Relaxed structures: Fm-3m BaTe(100) on Pm-3m Ca3SnO(100)

2 cells of BaTe(100) on 2 of Ca3SnO(100), with [011] along [001]; the film is strained by −3.1% and −3.1% in the plane and +0.8% along its normal. The learned potential PET-MAD placed the film on the substrate, for up to three pairs of terminations. DFT then relaxed up to 6 Å on each side of the interface, with the rest of the substrate held and the rest of the film rigid, and the same atoms of each slab alone.

The interface (12 Ba, 30 Ca, 10 O, 10 Sn and 12 Te atoms), relaxed in r2SCAN+rVV10:
74
Lattice="0 4.8088 0 -9.6175 0 0 0 0 57.6" pbc="T T F"
O -2.347 2.407 6.661
Ca -0.239 2.405 6.711
Ca -2.869 4.805 6.675
Sn -0.009 0.001 8.789
Ca -6.953 2.404 8.893
Ca -2.686 2.403 8.947
Sn -4.825 0 9.124
Ca -0.005 2.406 11.226
Ca -7.229 0.001 11.313
O -7.233 2.403 11.301
Ca -2.39 0.001 11.352
Ca -4.811 2.406 11.44
O -2.388 2.403 11.378
Sn -4.809 0 13.738
Sn 0 0 13.738
Ca -7.213 2.404 13.738
Ca -2.404 2.404 13.738
Ca -7.213 0 16.142
Ca -2.404 0 16.142
O -7.213 2.404 16.142
Ca -4.809 2.404 16.142
O -2.404 2.404 16.142
Ca 0 2.404 16.142
Sn -4.809 0 18.547
Sn 0 0 18.547
Ca -7.213 2.404 18.547
Ca -2.404 2.404 18.547
Ca -7.213 0 20.951
Ca -2.404 0 20.951
O -7.213 2.404 20.951
Ca -4.809 2.404 20.951
O -2.404 2.404 20.951
Ca 0 2.404 20.951
Sn -4.809 0 23.356
Sn 0 0 23.356
Ca -7.213 2.404 23.356
Ca -2.404 2.404 23.356
Ca -9.609 2.405 25.669
O -7.214 2.405 25.745
Ca -7.195 0.001 25.769
Ca -2.424 0 25.759
O -2.408 2.405 25.769
Ca -4.821 2.405 25.861
Sn -0.018 0.001 27.991
Ca -2.167 2.405 28.147
Sn -4.818 0.001 28.212
Ca -7.458 2.406 28.21
Ca -4.962 2.405 30.34
Ca -7.685 0.003 30.484
O -7.11 2.404 30.649
Te -4.595 0.002 32.852
Te -9.378 0.002 33.286
Ba -7.035 2.406 33.336
Ba -2.109 2.406 33.269
Te -2.183 2.407 36.702
Ba -9.378 0.002 36.834
Ba -4.584 0.002 36.787
Te -6.969 2.407 36.814
Te -9.382 0.003 40.312
Te -4.574 0.003 40.312
Ba -6.978 2.407 40.312
Ba -2.169 2.407 40.312
Ba -9.382 0.003 43.85
Ba -4.574 0.003 43.85
Te -6.978 2.407 43.85
Te -2.169 2.407 43.85
Te -9.377 0.01 47.372
Te -4.568 0.01 47.372
Ba -6.973 2.412 47.393
Ba -2.165 2.412 47.393
Ba -9.376 0.007 50.82
Ba -4.567 0.007 50.82
Te -6.972 2.413 50.905
Te -2.163 2.413 50.905

The strained slab of Fm-3m BaTe(100) alone (12 Ba and 12 Te atoms), relaxed in r2SCAN+rVV10:
24
Lattice="0 4.8088 0 -9.6175 0 0 0 0 30.72" pbc="T T F"
Te -9.371 0.01 6.537
Te -4.562 0.01 6.537
Ba -6.966 2.413 6.622
Ba -2.157 2.413 6.622
Ba -9.374 0.008 10.047
Ba -4.565 0.008 10.047
Te -6.97 2.414 10.069
Te -2.161 2.414 10.069
Te -9.377 0.004 13.59
Te -4.568 0.004 13.59
Ba -6.972 2.408 13.59
Ba -2.163 2.408 13.59
Ba -9.377 0.004 17.128
Ba -4.568 0.004 17.128
Te -6.972 2.408 17.128
Te -2.163 2.408 17.128
Te -9.371 0.011 20.65
Te -4.562 0.011 20.65
Ba -6.968 2.414 20.672
Ba -2.159 2.414 20.672
Ba -9.37 0.009 24.099
Ba -4.561 0.009 24.099
Te -6.966 2.414 24.183
Te -2.157 2.414 24.183
